Relaxed structures from a DFT study of RhCp adsorbed on Si-terminated MnP-type RhSi(011) (axes b < a < c)

They can include metastable forms and reference structures, such as a clean host or a free molecule. Learned potentials proposed many of the starting structures, and made any amorphous part.

A slab (C5H5Rh49Si48), relaxed in rev-vdW-DF2 with the first 48 atoms held:
107
Lattice="13.2151 0 0 -5.5688 11.9845 0 0 0 25" pbc="T T F"
Si 12.645 1.027 6
Si 5.431 1.414 6
Si 7.949 4.023 6
Si 0.735 4.41 6
Si 3.253 7.019 6
Si 9.255 7.406 6
Si -1.443 10.016 6
Si 4.559 10.403 6
Rh 10.353 0.718 6.726
Rh 1.421 2.201 6.726
Rh 5.657 3.714 6.726
Rh 9.94 5.197 6.726
Rh 0.961 6.71 6.726
Rh 5.244 8.194 6.726
Rh -3.735 9.707 6.726
Rh 0.548 11.19 6.726
Rh 3.475 0.243 6.992
Rh 7.711 1.756 6.992
Rh -1.221 3.239 6.992
Rh 3.015 4.752 6.992
Rh 7.298 6.235 6.992
Rh -1.681 7.748 6.992
Rh 2.602 9.231 6.992
Rh 6.838 10.744 6.992
Si 3.701 2.543 7.718
Si 9.702 2.93 7.718
Si -0.995 5.539 7.718
Si 5.006 5.926 7.718
Si 7.524 8.535 7.718
Si 0.31 8.922 7.718
Si 2.828 11.531 7.718
Si -4.386 11.918 7.718
Si 0.161 2.173 8.795
Si 6.162 2.559 8.795
Si 8.68 5.169 8.795
Si 1.466 5.556 8.795
Si 3.984 8.165 8.795
Si -3.23 8.552 8.795
Si -0.712 11.161 8.795
Si 5.289 11.548 8.795
Rh 6.848 0.35 9.521
Rh 11.084 1.863 9.521
Rh 2.152 3.346 9.521
Rh 6.388 4.859 9.521
Rh -2.544 6.343 9.521
Rh 1.692 7.856 9.521
Rh 5.975 9.339 9.521
Rh -3.004 10.852 9.521
Rh 4.225 1.394 9.737
Rh 8.437 2.926 9.704
Rh -0.477 4.386 9.736
Rh 3.745 5.917 9.735
Rh 8.048 7.386 9.737
Rh -0.945 8.917 9.742
Rh 3.358 10.384 9.734
Rh 7.566 11.91 9.732
Si 9.143 0.72 10.43
Si 1.927 1.083 10.478
Si 4.424 3.703 10.476
Si 10.452 4.064 10.479
Si -0.267 6.697 10.484
Si 5.755 7.068 10.48
Si 8.251 9.698 10.475
Si 1.066 10.07 10.502
Si 7.001 3.78 11.629
Si 5.628 0.424 11.683
Si 11.647 0.789 11.688
Si 0.894 3.447 11.665
Si 9.437 6.444 11.669
Si 2.302 6.778 11.669
Si 4.72 9.42 11.654
Si -2.383 9.772 11.667
Rh 7.691 1.563 12.119
Rh 6.824 10.559 12.243
Rh 3.309 0.159 12.26
Rh -1.408 3.136 12.273
Rh 3.004 4.563 12.256
Rh 7.136 6.147 12.266
Rh -1.688 7.557 12.264
Rh 2.416 9.131 12.271
Rh 4.086 11.578 12.413
Rh 0.696 1.153 12.488
Rh 5.009 2.623 12.489
Rh 9.218 4.136 12.47
Rh 0.308 5.622 12.502
Rh 4.536 7.14 12.499
Rh 8.832 8.625 12.492
Rh -0.16 10.152 12.512
Si 2.699 2.332 13.031
Si 5.238 4.926 13.035
Si 6.53 8.327 13.035
Si -4.162 10.93 13.032
Si -2 5.309 13.054
Si 0.539 7.926 13.066
Si 9.902 1.914 13.19
Si 1.83 11.311 13.229
Rh 8.456 0.813 14.668
H 7.386 3.133 16.161
H 5.997 0.81 16.311
C 7.81 2.146 16.329
C 7.075 0.915 16.403
C 9.196 1.848 16.528
H 10.008 2.57 16.546
C 2.445 11.84 16.63
C 9.326 0.431 16.691
H 2.206 10.786 16.745
H 4.685 11.873 16.849

A slab (C5H5Rh49Si48), relaxed in rev-vdW-DF2 with the first 48 atoms held:
107
Lattice="13.2151 0 0 -5.5688 11.9845 0 0 0 25" pbc="T T F"
Si 12.645 1.027 6
Si 5.431 1.414 6
Si 7.949 4.023 6
Si 0.735 4.41 6
Si 3.253 7.019 6
Si 9.255 7.406 6
Si -1.443 10.016 6
Si 4.559 10.403 6
Rh 10.353 0.718 6.726
Rh 1.421 2.201 6.726
Rh 5.657 3.714 6.726
Rh 9.94 5.197 6.726
Rh 0.961 6.71 6.726
Rh 5.244 8.194 6.726
Rh -3.735 9.707 6.726
Rh 0.548 11.19 6.726
Rh 3.475 0.243 6.992
Rh 7.711 1.756 6.992
Rh -1.221 3.239 6.992
Rh 3.015 4.752 6.992
Rh 7.298 6.235 6.992
Rh -1.681 7.748 6.992
Rh 2.602 9.231 6.992
Rh 6.838 10.744 6.992
Si 3.701 2.543 7.718
Si 9.702 2.93 7.718
Si -0.995 5.539 7.718
Si 5.006 5.926 7.718
Si 7.524 8.535 7.718
Si 0.31 8.922 7.718
Si 2.828 11.531 7.718
Si -4.386 11.918 7.718
Si 0.161 2.173 8.795
Si 6.162 2.559 8.795
Si 8.68 5.169 8.795
Si 1.466 5.556 8.795
Si 3.984 8.165 8.795
Si -3.23 8.552 8.795
Si -0.712 11.161 8.795
Si 5.289 11.548 8.795
Rh 6.848 0.35 9.521
Rh 11.084 1.863 9.521
Rh 2.152 3.346 9.521
Rh 6.388 4.859 9.521
Rh -2.544 6.343 9.521
Rh 1.692 7.856 9.521
Rh 5.975 9.339 9.521
Rh -3.004 10.852 9.521
Rh 4.224 1.396 9.735
Rh 8.438 2.927 9.735
Rh -0.465 4.39 9.704
Rh 3.743 5.916 9.737
Rh 8.049 7.386 9.732
Rh -0.953 8.906 9.735
Rh 3.353 10.391 9.742
Rh 7.567 11.909 9.737
Si 10.453 4.101 10.43
Si 9.119 0.717 10.502
Si 1.93 1.078 10.476
Si 4.421 3.704 10.481
Si -0.282 6.697 10.479
Si 5.754 7.075 10.475
Si 8.253 9.694 10.478
Si 1.054 10.07 10.484
Si 0.915 3.447 11.629
Si 5.614 0.45 11.67
Si 11.666 0.788 11.682
Si 6.99 3.756 11.654
Si 9.459 6.401 11.688
Si 2.304 6.78 11.669
Si 4.735 9.447 11.667
Si -2.383 9.755 11.664
Rh -1.388 3.139 12.12
Rh 7.136 6.144 12.242
Rh 3.309 0.153 12.256
Rh 7.699 1.545 12.274
Rh 3.004 4.568 12.266
Rh -1.695 7.536 12.274
Rh 2.433 9.144 12.264
Rh 6.833 10.558 12.259
Rh 9.213 4.091 12.412
Rh 0.705 1.154 12.49
Rh 5 2.628 12.499
Rh 0.303 5.608 12.47
Rh 4.537 7.15 12.492
Rh 8.835 8.607 12.488
Rh -0.163 10.139 12.503
Rh 4.143 11.624 12.512
Si 2.697 2.332 13.035
Si 5.236 4.937 13.035
Si 6.535 8.321 13.032
Si -4.155 10.921 13.031
Si 0.526 7.914 13.055
Si 1.829 11.319 13.066
Si 9.925 1.935 13.223
Si -2 5.296 13.193
Rh 10.823 3.533 14.669
H -0.338 2.054 16.201
C -1.198 2.701 16.352
C -1.169 4.135 16.428
H -0.283 4.759 16.355
H 10.315 1.244 16.545
C 10.662 2.274 16.527
C 10.701 4.592 16.624
C 9.845 3.443 16.671
H 10.385 5.627 16.729
H 8.768 3.455 16.81

A slab (C5H5Rh49Si48), relaxed in rev-vdW-DF2 with the first 48 atoms held:
107
Lattice="13.2151 0 0 -5.5688 11.9845 0 0 0 25" pbc="T T F"
Si 12.645 1.027 6
Si 5.431 1.414 6
Si 7.949 4.023 6
Si 0.735 4.41 6
Si 3.253 7.019 6
Si 9.255 7.406 6
Si -1.443 10.016 6
Si 4.559 10.403 6
Rh 10.353 0.718 6.726
Rh 1.421 2.201 6.726
Rh 5.657 3.714 6.726
Rh 9.94 5.197 6.726
Rh 0.961 6.71 6.726
Rh 5.244 8.194 6.726
Rh -3.735 9.707 6.726
Rh 0.548 11.19 6.726
Rh 3.475 0.243 6.992
Rh 7.711 1.756 6.992
Rh -1.221 3.239 6.992
Rh 3.015 4.752 6.992
Rh 7.298 6.235 6.992
Rh -1.681 7.748 6.992
Rh 2.602 9.231 6.992
Rh 6.838 10.744 6.992
Si 3.701 2.543 7.718
Si 9.702 2.93 7.718
Si -0.995 5.539 7.718
Si 5.006 5.926 7.718
Si 7.524 8.535 7.718
Si 0.31 8.922 7.718
Si 2.828 11.531 7.718
Si -4.386 11.918 7.718
Si 0.161 2.173 8.795
Si 6.162 2.559 8.795
Si 8.68 5.169 8.795
Si 1.466 5.556 8.795
Si 3.984 8.165 8.795
Si -3.23 8.552 8.795
Si -0.712 11.161 8.795
Si 5.289 11.548 8.795
Rh 6.848 0.35 9.521
Rh 11.084 1.863 9.521
Rh 2.152 3.346 9.521
Rh 6.388 4.859 9.521
Rh -2.544 6.343 9.521
Rh 1.692 7.856 9.521
Rh 5.975 9.339 9.521
Rh -3.004 10.852 9.521
Rh 4.224 1.394 9.737
Rh 8.437 2.926 9.704
Rh -0.477 4.386 9.736
Rh 3.745 5.917 9.735
Rh 8.048 7.386 9.737
Rh -0.945 8.917 9.742
Rh 3.358 10.384 9.734
Rh 7.566 11.91 9.732
Si 9.143 0.721 10.43
Si 1.927 1.083 10.478
Si 4.423 3.703 10.476
Si 10.452 4.064 10.479
Si -0.267 6.697 10.484
Si 5.755 7.068 10.481
Si 8.251 9.698 10.475
Si 1.066 10.07 10.502
Si 7.001 3.781 11.629
Si 5.627 0.424 11.682
Si 11.647 0.789 11.688
Si 0.895 3.448 11.665
Si 9.437 6.444 11.669
Si 2.302 6.779 11.669
Si 4.72 9.421 11.654
Si -2.383 9.773 11.667
Rh 7.691 1.563 12.119
Rh 6.824 10.559 12.243
Rh 3.309 0.159 12.26
Rh -1.408 3.137 12.273
Rh 3.004 4.563 12.257
Rh 7.137 6.147 12.266
Rh -1.688 7.558 12.264
Rh 2.416 9.131 12.272
Rh 4.086 11.578 12.413
Rh 0.695 1.153 12.488
Rh 5.008 2.623 12.489
Rh 9.218 4.136 12.47
Rh 0.308 5.622 12.502
Rh 4.536 7.141 12.499
Rh 8.832 8.625 12.492
Rh -0.16 10.153 12.512
Si 2.699 2.332 13.031
Si 5.238 4.926 13.035
Si 6.531 8.327 13.034
Si -4.163 10.931 13.032
Si -2 5.309 13.055
Si 0.539 7.926 13.066
Si 9.904 1.915 13.192
Si 1.831 11.313 13.225
Rh 8.461 0.816 14.668
H 6.012 1.342 16.231
H 7.915 3.273 16.221
C 7.079 1.185 16.363
C 8.088 2.208 16.36
C 9.356 1.58 16.581
H 10.318 2.083 16.647
C 2.159 11.912 16.587
C 9.136 0.169 16.699
H 1.67 10.944 16.662
H 4.334 11.4 16.861

A slab (C5H5Rh49Si48), relaxed in rev-vdW-DF2 with the first 48 atoms held:
107
Lattice="13.2151 0 0 -5.5688 11.9845 0 0 0 25" pbc="T T F"
Si 12.645 1.027 6
Si 5.431 1.414 6
Si 7.949 4.023 6
Si 0.735 4.41 6
Si 3.253 7.019 6
Si 9.255 7.406 6
Si -1.443 10.016 6
Si 4.559 10.403 6
Rh 10.353 0.718 6.726
Rh 1.421 2.201 6.726
Rh 5.657 3.714 6.726
Rh 9.94 5.197 6.726
Rh 0.961 6.71 6.726
Rh 5.244 8.194 6.726
Rh -3.735 9.707 6.726
Rh 0.548 11.19 6.726
Rh 3.475 0.243 6.992
Rh 7.711 1.756 6.992
Rh -1.221 3.239 6.992
Rh 3.015 4.752 6.992
Rh 7.298 6.235 6.992
Rh -1.681 7.748 6.992
Rh 2.602 9.231 6.992
Rh 6.838 10.744 6.992
Si 3.701 2.543 7.718
Si 9.702 2.93 7.718
Si -0.995 5.539 7.718
Si 5.006 5.926 7.718
Si 7.524 8.535 7.718
Si 0.31 8.922 7.718
Si 2.828 11.531 7.718
Si -4.386 11.918 7.718
Si 0.161 2.173 8.795
Si 6.162 2.559 8.795
Si 8.68 5.169 8.795
Si 1.466 5.556 8.795
Si 3.984 8.165 8.795
Si -3.23 8.552 8.795
Si -0.712 11.161 8.795
Si 5.289 11.548 8.795
Rh 6.848 0.35 9.521
Rh 11.084 1.863 9.521
Rh 2.152 3.346 9.521
Rh 6.388 4.859 9.521
Rh -2.544 6.343 9.521
Rh 1.692 7.856 9.521
Rh 5.975 9.339 9.521
Rh -3.004 10.852 9.521
Rh 4.222 1.396 9.738
Rh -0.468 4.395 9.726
Rh 3.749 5.918 9.735
Rh 8.038 7.372 9.74
Rh 3.347 10.382 9.734
Rh 7.573 11.905 9.733
Rh 8.457 2.944 9.761
Rh -0.948 8.913 9.755
Si 9.127 0.71 10.477
Si 1.93 1.082 10.485
Si 4.427 3.709 10.484
Si 10.474 4.084 10.481
Si -0.265 6.704 10.49
Si 5.758 7.059 10.512
Si 8.26 9.684 10.497
Si 1.062 10.073 10.487
Si 6.975 3.807 11.646
Si 9.425 6.483 11.595
Si 5.614 0.479 11.666
Si 11.705 0.797 11.659
Si 0.928 3.462 11.66
Si 2.327 6.809 11.664
Si 4.734 9.468 11.652
Si -2.377 9.807 11.655
Rh 3.317 0.179 12.279
Rh 7.708 1.588 12.258
Rh -1.38 3.166 12.259
Rh 3.02 4.594 12.269
Rh -1.711 7.58 12.276
Rh 2.443 9.166 12.283
Rh 6.847 10.575 12.257
Rh 7.159 6.17 12.393
Rh 0.715 1.172 12.504
Rh 5.016 2.659 12.512
Rh 9.178 4.167 12.458
Rh 0.332 5.637 12.496
Rh 4.551 7.175 12.53
Rh -0.155 10.165 12.501
Rh 4.146 11.642 12.502
Rh 8.857 8.661 12.592
Si 2.711 2.358 13.049
Si 6.521 8.384 13.042
Si 1.84 11.348 13.044
Si 9.936 1.969 13.051
Si 5.233 4.959 13.09
Si -1.897 5.277 13.118
Si 0.535 7.944 13.053
Si -4.145 10.959 13.079
Rh 9.561 6.394 14.115
H 7.034 6.513 15.759
C 8.933 7.721 15.843
H 8.582 8.745 15.756
C 8.116 6.544 15.854
C 8.974 5.408 16.022
C -2.918 7.312 15.997
H -2.054 7.971 16.027
H 8.652 4.37 16.072
C 10.32 5.883 16.136
H -2.013 5.271 16.31

A slab (C5H5Rh49Si48), relaxed in rev-vdW-DF2 with the first 48 atoms held:
107
Lattice="13.2151 0 0 -5.5688 11.9845 0 0 0 25" pbc="T T F"
Si 12.645 1.027 6
Si 5.431 1.414 6
Si 7.949 4.023 6
Si 0.735 4.41 6
Si 3.253 7.019 6
Si 9.255 7.406 6
Si -1.443 10.016 6
Si 4.559 10.403 6
Rh 10.353 0.718 6.726
Rh 1.421 2.201 6.726
Rh 5.657 3.714 6.726
Rh 9.94 5.197 6.726
Rh 0.961 6.71 6.726
Rh 5.244 8.194 6.726
Rh -3.735 9.707 6.726
Rh 0.548 11.19 6.726
Rh 3.475 0.243 6.992
Rh 7.711 1.756 6.992
Rh -1.221 3.239 6.992
Rh 3.015 4.752 6.992
Rh 7.298 6.235 6.992
Rh -1.681 7.748 6.992
Rh 2.602 9.231 6.992
Rh 6.838 10.744 6.992
Si 3.701 2.543 7.718
Si 9.702 2.93 7.718
Si -0.995 5.539 7.718
Si 5.006 5.926 7.718
Si 7.524 8.535 7.718
Si 0.31 8.922 7.718
Si 2.828 11.531 7.718
Si -4.386 11.918 7.718
Si 0.161 2.173 8.795
Si 6.162 2.559 8.795
Si 8.68 5.169 8.795
Si 1.466 5.556 8.795
Si 3.984 8.165 8.795
Si -3.23 8.552 8.795
Si -0.712 11.161 8.795
Si 5.289 11.548 8.795
Rh 6.848 0.35 9.521
Rh 11.084 1.863 9.521
Rh 2.152 3.346 9.521
Rh 6.388 4.859 9.521
Rh -2.544 6.343 9.521
Rh 1.692 7.856 9.521
Rh 5.975 9.339 9.521
Rh -3.004 10.852 9.521
Rh 4.223 1.399 9.735
Rh 8.442 2.916 9.734
Rh 3.735 5.902 9.741
Rh 8.042 7.391 9.732
Rh -0.949 8.918 9.726
Rh 7.57 11.908 9.738
Rh -0.457 4.417 9.761
Rh 3.35 10.387 9.755
Si 9.124 0.714 10.487
Si 1.934 1.084 10.484
Si 4.412 3.702 10.513
Si 10.45 4.082 10.477
Si -0.273 6.725 10.482
Si 5.738 7.078 10.496
Si 8.251 9.697 10.485
Si 1.059 10.075 10.49
Si 0.951 3.437 11.646
Si 2.344 6.786 11.596
Si 5.631 0.486 11.664
Si 11.721 0.8 11.666
Si 7.028 3.79 11.652
Si 9.443 6.458 11.659
Si 4.764 9.469 11.654
Si -2.383 9.792 11.659
Rh 3.331 0.182 12.269
Rh 7.721 1.584 12.283
Rh -1.371 3.167 12.259
Rh 7.142 6.172 12.257
Rh -1.679 7.574 12.26
Rh 2.464 9.134 12.274
Rh 6.848 10.575 12.279
Rh 3.016 4.6 12.395
Rh 0.735 1.176 12.513
Rh 5.027 2.657 12.53
Rh 9.248 4.173 12.502
Rh 0.349 5.587 12.461
Rh 8.845 8.634 12.504
Rh -0.16 10.167 12.496
Rh 4.153 11.634 12.502
Rh 4.561 7.189 12.59
Si 9.953 1.957 13.044
Si 5.292 4.953 13.041
Si -4.136 10.943 13.049
Si 2.729 2.343 13.091
Si -1.964 5.348 13.052
Si 0.452 7.995 13.121
Si 6.554 8.35 13.078
Si 1.847 11.324 13.053
Rh 2.211 6.882 14.116
H 4.776 6.947 15.732
H 3.354 4.634 15.773
C 3.698 6.858 15.829
C 2.949 5.638 15.862
C 1.566 5.97 16.042
C 2.778 7.946 15.979
H 3.035 9.002 15.995
H 0.745 5.26 16.11
C 1.462 7.395 16.14
H 0.549 7.96 16.317
